Relaxed crystal structures

V2Mo2O11 (P1), no spin, relaxed in r2SCAN+rVV10:
{"group": "P1", "cell": {"a": 5.448, "b": 5.202, "c": 8.504, "alpha": 102.7, "beta": 90.06, "gamma": 120.56}, "sites": [["V", "1a", 0.605, 0.269, 0.891], ["V", "1a", 0.3593, 0.7102, 0.0986], ["Mo", "1a", 0.104, 0.1815, 0.3346], ["Mo", "1a", 0.899, 0.8405, 0.6517], ["O", "1a", 0.1634, 0.2156, 0.5462], ["O", "1a", 0.8152, 0.6071, 0.4603], ["O", "1a", 0.5651, 0.4882, 0.0511], ["O", "1a", 0.557, -0.0448, 0.9793], ["O", "1a", 0.0609, 0.448, -0.0195], ["O", "1a", 0.2259, -0.0425, 0.2057], ["O", "1a", 0.2819, 0.5473, 0.2941], ["O", "1a", 0.744, 1.0201, 0.2761], ["O", "1a", 0.6674, -0.0248, 0.6818], ["O", "1a", 0.7809, 0.5565, 0.7744], ["O", "1a", 0.2679, 1.0776, 0.791]]}

V14Mo14O76Se (R3), relaxed in r2SCAN+rVV10:
{"group": "R3", "cell": {"a": 14.266, "c": 24.753}, "sites": [["Se", "3a", 0, 0, 0.1949], ["O", "3a", 0, 0, 0.8209], ["Mo", "3a", 0, 0, 0.0991], ["Mo", "3a", 0, 0, 0.8906], ["V", "3a", 0, 0, 0.3799], ["V", "3a", 0, 0, 0.6379], ["V", "9b", 0.2521, 0.0696, 0.9595], ["V", "9b", 0.185, 0.2455, 0.0309], ["V", "9b", 0.4823, 0.0904, 0.0395], ["V", "9b", 0.5154, 0.8897, 0.9588], ["Mo", "9b", 0.2669, 0.8508, 0.1133], ["Mo", "9b", 0.7141, 0.1414, 0.1117], ["Mo", "9b", 0.2905, 0.8587, 0.8854], ["Mo", "9b", 0.7127, 0.145, 0.8883], ["O", "9b", 0.2966, 0.8679, 0.1802], ["O", "9b", 0.7187, 0.1255, 0.1801], ["O", "9b", 0.2887, 0.8728, 0.8174], ["O", "9b", 0.6755, 0.1318, 0.8209], ["O", "9b", 0.1485, 0.9333, 0.0047], ["O", "9b", 0.4199, 0.7879, -0.0052], ["O", "9b", 0.7284, 0.6419, -0.0035], ["O", "9b", -0.0032, 0.4934, 0.0022], ["O", "9b", 0.2742, 0.3679, 0.0031], ["O", "9b", 0.5756, 0.2147, 0.0042], ["O", "9b", 0.8413, 0.0618, -0.0128], ["O", "9b", -0.0123, 0.8795, 0.0759], ["O", "9b", 0.295, 0.7476, 0.0812], ["O", "9b", 0.6042, 0.6366, 0.0796], ["O", "9b", 0.8928, 0.468, 0.0918], ["O", "9b", 0.1606, 0.3011, 0.0981], ["O", "9b", 0.4519, 0.183, 0.0898], ["O", "9b", 0.7352, 0.0472, 0.0779], ["O", "9b", 0.9949, 0.1142, 0.9152], ["O", "9b", 0.699, 0.2498, 0.917], ["O", "9b", 0.3996, 0.3712, 0.9258], ["O", "9b", 0.098, 0.5244, 0.9094], ["O", "9b", 0.827, 0.6776, 0.8993], ["O", "9b", 0.5464, 0.8191, 0.9107], ["O", "9b", 0.2616, 0.9489, 0.9167]]}

V14Mo14O76Te (R3), relaxed in r2SCAN+rVV10:
{"group": "R3", "cell": {"a": 14.26, "c": 24.951}, "sites": [["Te", "3a", 0, 0, 0.1975], ["O", "3a", 0, 0, 0.8226], ["Mo", "3a", 0, 0, 0.0941], ["Mo", "3a", 0, 0, 0.8917], ["V", "3a", 0, 0, 0.3787], ["V", "3a", 0, 0, 0.6373], ["V", "9b", 0.2518, 0.07, 0.9606], ["V", "9b", 0.1857, 0.2473, 0.0311], ["V", "9b", 0.4821, 0.0915, 0.039], ["V", "9b", 0.5147, 0.892, 0.9587], ["Mo", "9b", 0.2671, 0.8506, 0.1124], ["Mo", "9b", 0.7131, 0.1408, 0.1114], ["Mo", "9b", 0.2889, 0.8588, 0.8867], ["Mo", "9b", 0.714, 0.1456, 0.8889], ["O", "9b", 0.2981, 0.8673, 0.1785], ["O", "9b", 0.7171, 0.1258, 0.1793], ["O", "9b", 0.2859, 0.8748, 0.8195], ["O", "9b", 0.6768, 0.1311, 0.822], ["O", "9b", 0.1481, 0.9344, 0.0056], ["O", "9b", 0.4188, 0.7886, -0.0061], ["O", "9b", 0.7288, 0.6417, -0.0027], ["O", "9b", -0.0039, 0.493, 0.0022], ["O", "9b", 0.2729, 0.3686, 0.0036], ["O", "9b", 0.5754, 0.2149, 0.0038], ["O", "9b", 0.8388, 0.0612, -0.013], ["O", "9b", -0.0178, 0.8762, 0.0737], ["O", "9b", 0.2923, 0.7457, 0.0799], ["O", "9b", 0.6037, 0.6365, 0.079], ["O", "9b", 0.892, 0.4671, 0.0911], ["O", "9b", 0.1588, 0.2996, 0.0983], ["O", "9b", 0.4519, 0.1838, 0.0893], ["O", "9b", 0.7338, 0.0457, 0.0782], ["O", "9b", 0.9944, 0.1139, 0.9164], ["O", "9b", 0.6992, 0.2501, 0.917], ["O", "9b", 0.3988, 0.3693, 0.9268], ["O", "9b", 0.0958, 0.5228, 0.9095], ["O", "9b", 0.8253, 0.6774, 0.9002], ["O", "9b", 0.548, 0.8215, 0.9114], ["O", "9b", 0.2606, 0.9479, 0.9195]]}

AuV13Mo14O77 (R3), relaxed in r2SCAN+rVV10:
{"group": "R3", "cell": {"a": 13.885, "c": 25.921}, "sites": [["O", "3a", 0, 0, 0.18], ["O", "3a", 0, 0, 0.8336], ["Mo", "3a", 0, 0, 0.1145], ["Mo", "3a", 0, 0, 0.8997], ["Au", "3a", 0, 0, 0.3782], ["V", "3a", 0, 0, 0.6426], ["V", "9b", 0.2536, 0.0511, 0.9641], ["V", "9b", 0.1821, 0.2231, 0.0379], ["V", "9b", 0.4901, 0.096, 0.0431], ["V", "9b", 0.5227, 0.8905, 0.9712], ["Mo", "9b", 0.2829, 0.8568, 0.1117], ["Mo", "9b", 0.7205, 0.1428, 0.1129], ["Mo", "9b", 0.2886, 0.8582, 0.8958], ["Mo", "9b", 0.703, 0.1391, 0.8989], ["O", "9b", 0.2902, 0.8683, 0.1772], ["O", "9b", 0.7236, 0.1378, 0.1784], ["O", "9b", 0.2907, 0.8519, 0.8304], ["O", "9b", 0.699, 0.1348, 0.8333], ["O", "9b", 0.1199, 0.9317, 0.0035], ["O", "9b", 0.3957, 0.804, 0.0022], ["O", "9b", 0.7, 0.6567, 0.0033], ["O", "9b", -0.0266, 0.502, 0.0047], ["O", "9b", 0.2712, 0.3782, 0.0074], ["O", "9b", 0.5496, 0.2295, 0.007], ["O", "9b", 0.8362, 0.08, 0.0052], ["O", "9b", -0.0101, 0.8759, 0.089], ["O", "9b", 0.2588, 0.7202, 0.091], ["O", "9b", 0.5597, 0.5928, 0.084], ["O", "9b", 0.8471, 0.4465, 0.0889], ["O", "9b", 0.1312, 0.3027, 0.0885], ["O", "9b", 0.4132, 0.1565, 0.0891], ["O", "9b", 0.7046, 0.0188, 0.0873], ["O", "9b", 0.9371, 0.0759, 0.9234], ["O", "9b", 0.6446, 0.2168, 0.923], ["O", "9b", 0.3717, 0.368, 0.9254], ["O", "9b", 0.0813, 0.5045, 0.9197], ["O", "9b", 0.7982, 0.6443, 0.9224], ["O", "9b", 0.5077, 0.7882, 0.9232], ["O", "9b", 0.2267, 0.9385, 0.919]]}

CuV13Mo14O77 (R3), relaxed in r2SCAN+rVV10:
{"group": "R3", "cell": {"a": 13.878, "c": 25.704}, "sites": [["O", "3a", 0, 0, 0.1815], ["O", "3a", 0, 0, 0.8324], ["Mo", "3a", 0, 0, 0.1155], ["Mo", "3a", 0, 0, 0.8993], ["Cu", "3a", 0, 0, 0.3799], ["V", "3a", 0, 0, 0.6446], ["V", "9b", 0.2562, 0.0559, 0.9641], ["V", "9b", 0.1816, 0.2244, 0.0384], ["V", "9b", 0.4891, 0.0944, 0.045], ["V", "9b", 0.5184, 0.8883, 0.9735], ["Mo", "9b", 0.2812, 0.8501, 0.1124], ["Mo", "9b", 0.7218, 0.1446, 0.1148], ["Mo", "9b", 0.2867, 0.8575, 0.897], ["Mo", "9b", 0.6999, 0.1384, 0.8977], ["O", "9b", 0.2905, 0.8618, 0.1785], ["O", "9b", 0.7246, 0.1366, 0.1808], ["O", "9b", 0.2944, 0.855, 0.8311], ["O", "9b", 0.6921, 0.1332, 0.8312], ["O", "9b", 0.1211, 0.9323, 0.0045], ["O", "9b", 0.3971, 0.7982, 0.0044], ["O", "9b", 0.7008, 0.6548, 0.0034], ["O", "9b", 0.9749, 0.5035, 0.0064], ["O", "9b", 0.2716, 0.3774, 0.0081], ["O", "9b", 0.55, 0.229, 0.009], ["O", "9b", 0.8358, 0.0796, 0.0051], ["O", "9b", 0.9911, 0.8761, 0.09], ["O", "9b", 0.261, 0.7169, 0.0903], ["O", "9b", 0.5591, 0.5956, 0.0845], ["O", "9b", 0.8489, 0.4471, 0.0913], ["O", "9b", 0.1367, 0.3061, 0.0899], ["O", "9b", 0.4132, 0.1542, 0.0913], ["O", "9b", 0.7066, 0.0222, 0.0882], ["O", "9b", 0.9372, 0.0757, 0.9232], ["O", "9b", 0.6449, 0.2175, 0.9241], ["O", "9b", 0.3752, 0.3704, 0.9247], ["O", "9b", 0.083, 0.5031, 0.9238], ["O", "9b", 0.8001, 0.6442, 0.9208], ["O", "9b", 0.5089, 0.7908, 0.9227], ["O", "9b", 0.2267, 0.9396, 0.9194]]}

V14Mo14PoO76 (R3), relaxed in r2SCAN+rVV10:
{"group": "R3", "cell": {"a": 14.28, "c": 25}, "sites": [["Po", "3a", 0, 0, 0.2076], ["O", "3a", 0, 0, 0.8224], ["Mo", "3a", 0, 0, 0.1011], ["Mo", "3a", 0, 0, 0.8907], ["V", "3a", 0, 0, 0.3534], ["V", "3a", 0, 0, 0.6175], ["V", "9b", 0.2243, 0.0469, 0.9693], ["V", "9b", 0.1991, 0.2573, 0.0433], ["V", "9b", 0.4772, 0.113, 0.0339], ["V", "9b", 0.5168, 0.9201, 0.9565], ["Mo", "9b", 0.2892, 0.8533, 0.1079], ["Mo", "9b", 0.7084, 0.1426, 0.1138], ["Mo", "9b", 0.279, 0.854, 0.8908], ["Mo", "9b", 0.7342, 0.1498, 0.8863], ["O", "9b", 0.3213, 0.8548, 0.1744], ["O", "9b", 0.7019, 0.1375, 0.182], ["O", "9b", 0.2643, 0.8752, 0.8251], ["O", "9b", 0.7018, 0.1236, 0.8201], ["O", "9b", 0.1478, 0.9446, 0.0116], ["O", "9b", 0.4192, 0.7873, -0.0123], ["O", "9b", 0.7261, 0.6312, -0.0009], ["O", "9b", -0.0002, 0.5005, -0.0009], ["O", "9b", 0.272, 0.3617, 0.006], ["O", "9b", 0.5802, 0.213, 0.0009], ["O", "9b", 0.848, 0.0645, -0.0082], ["O", "9b", -0.0115, 0.8786, 0.0818], ["O", "9b", 0.297, 0.7496, 0.0743], ["O", "9b", 0.5971, 0.6208, 0.0786], ["O", "9b", 0.8892, 0.472, 0.089], ["O", "9b", 0.16, 0.3139, 0.0967], ["O", "9b", 0.4645, 0.1914, 0.089], ["O", "9b", 0.7387, 0.046, 0.083], ["O", "9b", 0.0011, 0.1168, 0.9165], ["O", "9b", 0.7022, 0.2514, 0.9151], ["O", "9b", 0.3927, 0.3568, 0.9252], ["O", "9b", 0.0895, 0.521, 0.9054], ["O", "9b", 0.8246, 0.688, 0.9014], ["O", "9b", 0.5617, 0.8323, 0.9115], ["O", "9b", 0.2665, 0.9473, 0.9305]]}

CuV13Mo14O77 (P1), relaxed in r2SCAN+rVV10:
{"group": "P1", "cell": {"a": 11.086, "b": 11.673, "c": 11.863, "alpha": 74.04, "beta": 74.88, "gamma": 77.22}, "sites": [["Cu", "1a", 0, 0, 0], ["V", "1a", 0.0425, 0.8952, 0.2952], ["V", "1a", 0.1514, 0.5974, 0.2887], ["V", "1a", 0.168, 0.4797, 0.6096], ["V", "1a", 0.2817, 0.152, 0.5904], ["V", "1a", 0.3126, 0.0251, 0.883], ["V", "1a", 0.4458, 0.7255, 0.8712], ["V", "1a", 0.4804, 0.5851, 0.1657], ["V", "1a", 0.5889, 0.2714, 0.1539], ["V", "1a", 0.64, 0.1798, 0.4395], ["V", "1a", 0.7244, 0.8694, 0.4293], ["V", "1a", 0.7631, 0.7601, 0.7256], ["V", "1a", 0.8462, 0.4401, 0.7241], ["V", "1a", 0.9122, 0.3051, 0.0062], ["Mo", "1a", 0.0929, 0.7994, 0.6006], ["Mo", "1a", 0.0966, 0.7083, 0.9859], ["Mo", "1a", 0.2346, 0.3458, 0.8855], ["Mo", "1a", 0.2517, 0.2784, 0.2714], ["Mo", "1a", 0.3696, 0.9222, 0.1706], ["Mo", "1a", 0.3967, 0.8398, 0.561], ["Mo", "1a", 0.5079, 0.4884, 0.4577], ["Mo", "1a", 0.5243, 0.4203, 0.8479], ["Mo", "1a", 0.6557, 0.0703, 0.741], ["Mo", "1a", 0.6697, 0.9878, 0.1275], ["Mo", "1a", 0.7985, 0.6272, 0.0306], ["Mo", "1a", 0.824, 0.5513, 0.4132], ["Mo", "1a", 0.966, 0.1281, 0.6959], ["Mo", "1a", 0.9762, 0.2105, 0.2906], ["O", "1a", 0.0064, 0.8544, 0.9496], ["O", "1a", 0.0144, 0.897, 0.1673], ["O", "1a", 0.0327, 0.4235, 0.6757], ["O", "1a", 0.0642, 0.6161, 0.9119], ["O", "1a", 0.0661, 0.3556, 0.9433], ["O", "1a", 0.0744, 0.9101, 0.4745], ["O", "1a", 0.0993, 0.7273, 0.3425], ["O", "1a", 0.1199, 0.6277, 0.6005], ["O", "1a", 0.1212, 0.1204, 0.5975], ["O", "1a", 0.1231, 0.6563, 0.1454], ["O", "1a", 0.1247, 0.861, 0.7015], ["O", "1a", 0.1573, 0.1878, 0.2314], ["O", "1a", 0.1599, 0.4826, 0.4524], ["O", "1a", 0.1811, 0.9784, 0.9687], ["O", "1a", 0.1853, 0.4285, 0.2432], ["O", "1a", 0.2033, 0.9292, 0.2515], ["O", "1a", 0.2363, 0.456, 0.744], ["O", "1a", 0.2518, 0.2799, 0.6283], ["O", "1a", 0.2547, 0.7237, 0.9199], ["O", "1a", 0.2654, 0.1866, 0.8871], ["O", "1a", 0.2697, 0.229, 0.42], ["O", "1a", 0.2779, 0.3908, 0.9922], ["O", "1a", 0.2864, 0.05, 0.741], ["O", "1a", 0.2884, 0.7639, 0.5301], ["O", "1a", 0.3104, 0.5847, 0.2592], ["O", "1a", 0.3425, 0.4827, 0.5171], ["O", "1a", 0.345, 0.9958, 0.5251], ["O", "1a", 0.3787, 0.0202, 0.0274], ["O", "1a", 0.4009, 0.268, 0.1806], ["O", "1a", 0.412, 0.791, 0.7123], ["O", "1a", 0.4148, 0.8653, 0.8959], ["O", "1a", 0.4174, 0.774, 0.1598], ["O", "1a", 0.4405, 0.5674, 0.8252], ["O", "1a", 0.4449, 0.3257, 0.8115], ["O", "1a", 0.4457, 0.6222, 0.0281], ["O", "1a", 0.452, 0.144, 0.5406], ["O", "1a", 0.4628, 0.9667, 0.2442], ["O", "1a", 0.4945, 0.0716, 0.7944], ["O", "1a", 0.5055, 0.6029, 0.3263], ["O", "1a", 0.5255, 0.4348, 0.1934], ["O", "1a", 0.5467, 0.817, 0.4713], ["O", "1a", 0.5507, 0.3736, 0.9935], ["O", "1a", 0.5524, 0.5341, 0.5635], ["O", "1a", 0.5574, 0.3278, 0.4456], ["O", "1a", 0.5806, 0.1931, 0.3003], ["O", "1a", 0.5925, 0.1443, 0.0897], ["O", "1a", 0.6031, 0.7013, 0.8259], ["O", "1a", 0.6324, 0.8955, 0.0573], ["O", "1a", 0.6372, 0.6325, 0.116], ["O", "1a", 0.6665, 0.0038, 0.4699], ["O", "1a", 0.668, 0.1669, 0.5917], ["O", "1a", 0.6842, 0.4148, 0.7571], ["O", "1a", 0.6984, 0.9037, 0.745], ["O", "1a", 0.6992, 0.1298, 0.8373], ["O", "1a", 0.7015, 0.9217, 0.279], ["O", "1a", 0.7229, 0.7689, 0.597], ["O", "1a", 0.7329, 0.47, 0.3742], ["O", "1a", 0.7407, 0.2848, 0.1085], ["O", "1a", 0.755, 0.7016, 0.3884], ["O", "1a", 0.7815, 0.2026, 0.3641], ["O", "1a", 0.8018, 0.7289, 0.891], ["O", "1a", 0.8233, 0.0075, 0.0518], ["O", "1a", 0.8249, 0.5696, 0.7589], ["O", "1a", 0.8398, 0.5024, 0.5678], ["O", "1a", 0.8425, 0.4808, 0.0077], ["O", "1a", 0.8704, 0.3298, 0.8734], ["O", "1a", 0.8757, 0.0362, 0.6704], ["O", "1a", 0.8816, 0.8614, 0.4021], ["O", "1a", 0.8886, 0.2762, 0.6671], ["O", "1a", 0.8949, 0.663, 0.1071], ["O", "1a", 0.9232, 0.7775, 0.6673], ["O", "1a", 0.9358, 0.3265, 0.1718], ["O", "1a", 0.9707, 0.1591, 0.0448], ["O", "1a", 0.976, 0.0509, 0.2988], ["O", "1a", 0.9758, 0.2634, 0.4108], ["O", "1a", 0.9833, 0.5407, 0.3352], ["O", "1a", 0.9948, 0.0907, 0.8419]]}

V16Mo16O87Te (Cm), relaxed in r2SCAN+rVV10:
{"group": "Cm", "cell": {"a": 18.032, "b": 10.998, "c": 17.401, "beta": 104.37}, "sites": [["V", "2a", 0, 0, 0], ["V", "2a", 0.0138, 0, 0.5403], ["V", "2a", 0.1406, 0, 0.888], ["V", "2a", 0.1566, 0, 0.4004], ["V", "2a", 0.4686, 0, 0.0051], ["V", "2a", 0.5147, 0, 0.5434], ["V", "2a", 0.6253, 0, 0.8936], ["V", "2a", 0.6609, 0, 0.4079], ["V", "4b", 0.2432, 0.2575, 0.9866], ["V", "4b", 0.2643, 0.2485, 0.515], ["V", "4b", 0.3938, 0.2515, 0.8878], ["V", "4b", 0.4218, 0.2481, 0.4259], ["Mo", "2a", 0.2661, 0, 0.7779], ["Mo", "2a", 0.317, 0, 0.1238], ["Mo", "2a", 0.3291, 0, 0.3089], ["Mo", "2a", 0.3552, 0, 0.6379], ["Mo", "2a", 0.7682, 0, 0.7823], ["Mo", "2a", 0.8366, 0, 0.0986], ["Mo", "2a", 0.8372, 0, 0.3085], ["Mo", "2a", 0.8544, 0, 0.6386], ["Mo", "4b", 0.0181, 0.2481, 0.7771], ["Mo", "4b", 0.0703, 0.2533, 0.3025], ["Mo", "4b", 0.0865, 0.2521, 0.1001], ["Mo", "4b", 0.1339, 0.2489, 0.6331], ["O", "2a", 0.0747, 0, 0.9604], ["O", "2a", 0.0869, 0, 0.4413], ["O", "2a", 0.1718, 0, 0.7919], ["O", "2a", 0.26, 0, 0.6698], ["O", "2a", 0.2644, 0, 0.2067], ["O", "2a", 0.2675, 0, 0.3697], ["O", "2a", 0.3904, 0, 0.0335], ["O", "2a", 0.4059, 0, 0.1885], ["O", "2a", 0.4131, 0, 0.7328], ["O", "2a", 0.4672, 0, 0.6099], ["O", "2a", 0.5804, 0, 0.9626], ["O", "2a", 0.588, 0, 0.4435], ["O", "2a", 0.676, 0, 0.7923], ["O", "2a", 0.7614, 0, 0.6734], ["O", "2a", 0.7747, 0, 0.3693], ["O", "2a", 0.8759, 0, 0.2025], ["O", "2a", 0.901, 0, 0.0394], ["O", "2a", 0.9161, 0, 0.7318], ["O", "2a", 0.9674, 0, 0.6072], ["O", "4b", 0.0032, 0.2516, 0.2139], ["O", "4b", 0.0192, 0.2479, 0.6773], ["O", "4b", 0.021, 0.2546, 0.3758], ["O", "4b", 0.0253, 0.3839, 0.0765], ["O", "4b", 0.0326, 0.115, 0.0831], ["O", "4b", 0.0624, 0.1195, 0.8268], ["O", "4b", 0.0636, 0.3777, 0.8259], ["O", "4b", 0.0924, 0.3885, 0.5897], ["O", "4b", 0.093, 0.1113, 0.5877], ["O", "4b", 0.1283, 0.1142, 0.3235], ["O", "4b", 0.1307, 0.3891, 0.323], ["O", "4b", 0.1453, 0.2496, 0.0347], ["O", "4b", 0.146, 0.2566, 0.1962], ["O", "4b", 0.1691, 0.2454, 0.7338], ["O", "4b", 0.1945, 0.1191, 0.9297], ["O", "4b", 0.1981, 0.3728, 0.9295], ["O", "4b", 0.2138, 0.1304, 0.4691], ["O", "4b", 0.2146, 0.3715, 0.4688], ["O", "4b", 0.2224, 0.2507, 0.6014], ["O", "4b", 0.2777, 0.3696, 0.0755], ["O", "4b", 0.2825, 0.1379, 0.0762], ["O", "4b", 0.3106, 0.1273, 0.8255], ["O", "4b", 0.3135, 0.3703, 0.8297], ["O", "4b", 0.3247, 0.246, 0.9583], ["O", "4b", 0.3372, 0.2492, 0.4477], ["O", "4b", 0.3428, 0.1368, 0.5837], ["O", "4b", 0.3431, 0.3644, 0.5836], ["O", "4b", 0.385, 0.1321, 0.3326], ["O", "4b", 0.3884, 0.3641, 0.3337], ["O", "4b", 0.4217, 0.2494, 0.7927], ["O", "4b", 0.4441, 0.1252, 0.9306], ["O", "4b", 0.4478, 0.3644, 0.9343], ["O", "4b", 0.4651, 0.1239, 0.4812], ["O", "4b", 0.4654, 0.3739, 0.48], ["Te", "2a", 0.693, 0, 0.1992]]}

V16Mo16O87Te (R3m), no spin, relaxed in r2SCAN+rVV10:
{"group": "R3m", "cell": {"a": 10.854, "c": 49.918}, "sites": [["Te", "3a", 0, 0, 0.103], ["Mo", "3a", 0, 0, 0.0517], ["Mo", "3a", 0, 0, 0.9441], ["O", "3a", 0, 0, 0.9098], ["Mo", "9b", 0.5025, 0.4975, 0.056], ["Mo", "9b", 0.5065, 0.4935, 0.9432], ["O", "9b", 0.5021, 0.4979, 0.0901], ["O", "9b", 0.5047, 0.4953, 0.909], ["V", "3a", 0, 0, 0.3068], ["V", "3a", 0, 0, 0.681], ["V", "9b", 0.84, 0.16, 0.9835], ["V", "9b", 0.1775, 0.8225, 0.0186], ["O", "18c", 0.2507, 0.0017, 0.9995], ["O", "9b", 0.7492, 0.2508, 0.9997], ["O", "9b", 0.2493, 0.7507, 0.9997], ["O", "9b", 0.088, 0.912, 0.0414], ["O", "9b", 0.5888, 0.4112, 0.0438], ["O", "18c", 0.5903, 0.914, 0.0424], ["O", "9b", 0.9113, 0.0887, 0.9564], ["O", "9b", 0.4128, 0.5872, 0.9569], ["O", "18c", 0.4126, 0.0903, 0.9563], ["Mo", "3a", 0, 0, 0.5577], ["O", "3a", 0, 0, 0.5925], ["Mo", "3a", 0, 0, 0.4458], ["O", "3a", 0, 0, 0.4113], ["Mo", "9b", 0.5046, 0.4954, 0.558], ["Mo", "9b", 0.5068, 0.4932, 0.4459], ["O", "9b", 0.5097, 0.4903, 0.5923], ["O", "9b", 0.496, 0.504, 0.4117], ["V", "3a", 0, 0, 0.8105], ["V", "3a", 0, 0, 0.1817], ["V", "9b", 0.842, 0.158, 0.4863], ["V", "9b", 0.1744, 0.8256, 0.5224], ["O", "18c", 0.2484, 0.0023, 0.5031], ["O", "9b", 0.7491, 0.2509, 0.5002], ["O", "9b", 0.2471, 0.7529, 0.5036], ["O", "9b", 0.0883, 0.9117, 0.5455], ["O", "9b", 0.589, 0.411, 0.5439], ["O", "18c", 0.5903, 0.9147, 0.5461], ["O", "9b", 0.9127, 0.0873, 0.459], ["O", "9b", 0.4131, 0.5869, 0.4608], ["O", "18c", 0.3969, 0.0739, 0.4594]]}

V16Mo16O87Se (R3m), relaxed in r2SCAN+rVV10:
{"group": "R3m", "cell": {"a": 10.843, "c": 49.576}, "sites": [["Se", "3a", 0, 0, 0.1007], ["Mo", "3a", 0, 0, 0.0534], ["Mo", "3a", 0, 0, 0.9436], ["O", "3a", 0, 0, 0.9091], ["Mo", "9b", 0.503, 0.497, 0.0564], ["Mo", "9b", 0.506, 0.494, 0.9429], ["O", "9b", 0.5035, 0.4965, 0.0907], ["O", "9b", 0.5037, 0.4963, 0.9085], ["V", "3a", 0, 0, 0.3072], ["V", "3a", 0, 0, 0.6808], ["V", "9b", 0.8402, 0.1598, 0.9834], ["V", "9b", 0.1767, 0.8233, 0.0191], ["O", "18c", 0.2505, 0.0018, 0.9996], ["O", "9b", 0.7492, 0.2508, 0.9995], ["O", "9b", 0.249, 0.751, 1.0002], ["O", "9b", 0.0877, 0.9123, 0.0421], ["O", "9b", 0.589, 0.411, 0.0438], ["O", "18c", 0.5909, 0.9145, 0.0429], ["O", "9b", 0.9113, 0.0887, 0.9561], ["O", "9b", 0.4128, 0.5872, 0.9572], ["O", "18c", 0.4125, 0.0902, 0.9559], ["Mo", "3a", 0, 0, 0.5567], ["O", "3a", 0, 0, 0.5916], ["Mo", "3a", 0, 0, 0.4446], ["O", "3a", 0, 0, 0.4099], ["Mo", "9b", 0.5043, 0.4957, 0.5575], ["Mo", "9b", 0.5071, 0.4929, 0.4444], ["O", "9b", 0.5085, 0.4915, 0.592], ["O", "9b", 0.4978, 0.5022, 0.41], ["V", "3a", 0, 0, 0.809], ["V", "3a", 0, 0, 0.1812], ["V", "9b", 0.8413, 0.1587, 0.4851], ["V", "9b", 0.1747, 0.8253, 0.5213], ["O", "18c", 0.2492, 0.0022, 0.5018], ["O", "9b", 0.7491, 0.2509, 0.4997], ["O", "9b", 0.2475, 0.7525, 0.5023], ["O", "9b", 0.0884, 0.9116, 0.5444], ["O", "9b", 0.5891, 0.4109, 0.5437], ["O", "18c", 0.5901, 0.9145, 0.5452], ["O", "9b", 0.9124, 0.0876, 0.4577], ["O", "9b", 0.4132, 0.5868, 0.459], ["O", "18c", 0.4014, 0.0789, 0.4579]]}

V16Mo16O87Se (Cm), relaxed in r2SCAN+rVV10:
{"group": "Cm", "cell": {"a": 17.926, "b": 11.036, "c": 17.171, "beta": 105.64}, "sites": [["V", "2a", 0, 0, 0], ["V", "2a", 0.004, 0, 0.547], ["V", "2a", 0.1494, 0, 0.8893], ["V", "2a", 0.1386, 0, 0.4093], ["V", "2a", 0.4756, 0, 0.0222], ["V", "2a", 0.4964, 0, 0.5304], ["V", "2a", 0.6251, 0, 0.9012], ["V", "2a", 0.6431, 0, 0.4157], ["V", "4b", 0.2497, 0.262, 0.9976], ["V", "4b", 0.2488, 0.248, 0.5265], ["V", "4b", 0.3959, 0.247, 0.8911], ["V", "4b", 0.3965, 0.2633, 0.4213], ["Mo", "2a", 0.2782, 0, 0.7789], ["Mo", "2a", 0.3166, 0, 0.1323], ["Mo", "2a", 0.3071, 0, 0.3143], ["Mo", "2a", 0.3678, 0, 0.6393], ["Mo", "2a", 0.7676, 0, 0.7867], ["Mo", "2a", 0.8435, 0, 0.1144], ["Mo", "2a", 0.8045, 0, 0.3098], ["Mo", "2a", 0.8451, 0, 0.6432], ["Mo", "4b", 0.0242, 0.2481, 0.7798], ["Mo", "4b", 0.0523, 0.2529, 0.3075], ["Mo", "4b", 0.0907, 0.2488, 0.1119], ["Mo", "4b", 0.1203, 0.2522, 0.6403], ["O", "2a", 0.0755, 0, 0.965], ["O", "2a", 0.0665, 0, 0.4472], ["O", "2a", 0.1825, 0, 0.7993], ["O", "2a", 0.2507, 0, 0.6729], ["O", "2a", 0.2527, 0, 0.2054], ["O", "2a", 0.2458, 0, 0.3762], ["O", "2a", 0.3934, 0, 0.0424], ["O", "2a", 0.405, 0, 0.2014], ["O", "2a", 0.391, 0, 0.7461], ["O", "2a", 0.464, 0, 0.6215], ["O", "2a", 0.5835, 0, 0.9731], ["O", "2a", 0.5687, 0, 0.4521], ["O", "2a", 0.6762, 0, 0.8002], ["O", "2a", 0.7506, 0, 0.6739], ["O", "2a", 0.7529, 0, 0.3808], ["O", "2a", 0.8928, 0, 0.2157], ["O", "2a", 0.9053, 0, 0.0522], ["O", "2a", 0.904, 0, 0.7407], ["O", "2a", 0.9592, 0, 0.6158], ["O", "4b", -0.0079, 0.2511, 0.2118], ["O", "4b", 0.0031, 0.2473, 0.6744], ["O", "4b", -0.0035, 0.2521, 0.3755], ["O", "4b", 0.0276, 0.3841, 0.0882], ["O", "4b", 0.0361, 0.1126, 0.0855], ["O", "4b", 0.064, 0.1149, 0.8275], ["O", "4b", 0.063, 0.3832, 0.8344], ["O", "4b", 0.0822, 0.386, 0.5918], ["O", "4b", 0.079, 0.1153, 0.5874], ["O", "4b", 0.1096, 0.1139, 0.3314], ["O", "4b", 0.112, 0.3882, 0.332], ["O", "4b", 0.1514, 0.2522, 0.0488], ["O", "4b", 0.145, 0.2392, 0.2106], ["O", "4b", 0.1443, 0.256, 0.7455], ["O", "4b", 0.1979, 0.1207, 0.9369], ["O", "4b", 0.1992, 0.3766, 0.9383], ["O", "4b", 0.1951, 0.1316, 0.4804], ["O", "4b", 0.1969, 0.3716, 0.4813], ["O", "4b", 0.2139, 0.2496, 0.6188], ["O", "4b", 0.2895, 0.3608, 0.0856], ["O", "4b", 0.2865, 0.1381, 0.0828], ["O", "4b", 0.3143, 0.1365, 0.8287], ["O", "4b", 0.3132, 0.3687, 0.8324], ["O", "4b", 0.3278, 0.2491, 0.9649], ["O", "4b", 0.3171, 0.2486, 0.4517], ["O", "4b", 0.3293, 0.1329, 0.588], ["O", "4b", 0.3331, 0.3617, 0.5895], ["O", "4b", 0.3648, 0.1293, 0.3365], ["O", "4b", 0.3577, 0.3576, 0.3311], ["O", "4b", 0.4296, 0.2507, 0.7997], ["O", "4b", 0.4478, 0.129, 0.9383], ["O", "4b", 0.4482, 0.371, 0.9385], ["O", "4b", 0.4471, 0.1204, 0.4836], ["O", "4b", 0.4444, 0.3772, 0.4817], ["Se", "2a", 0.7073, 0, 0.1912]]}
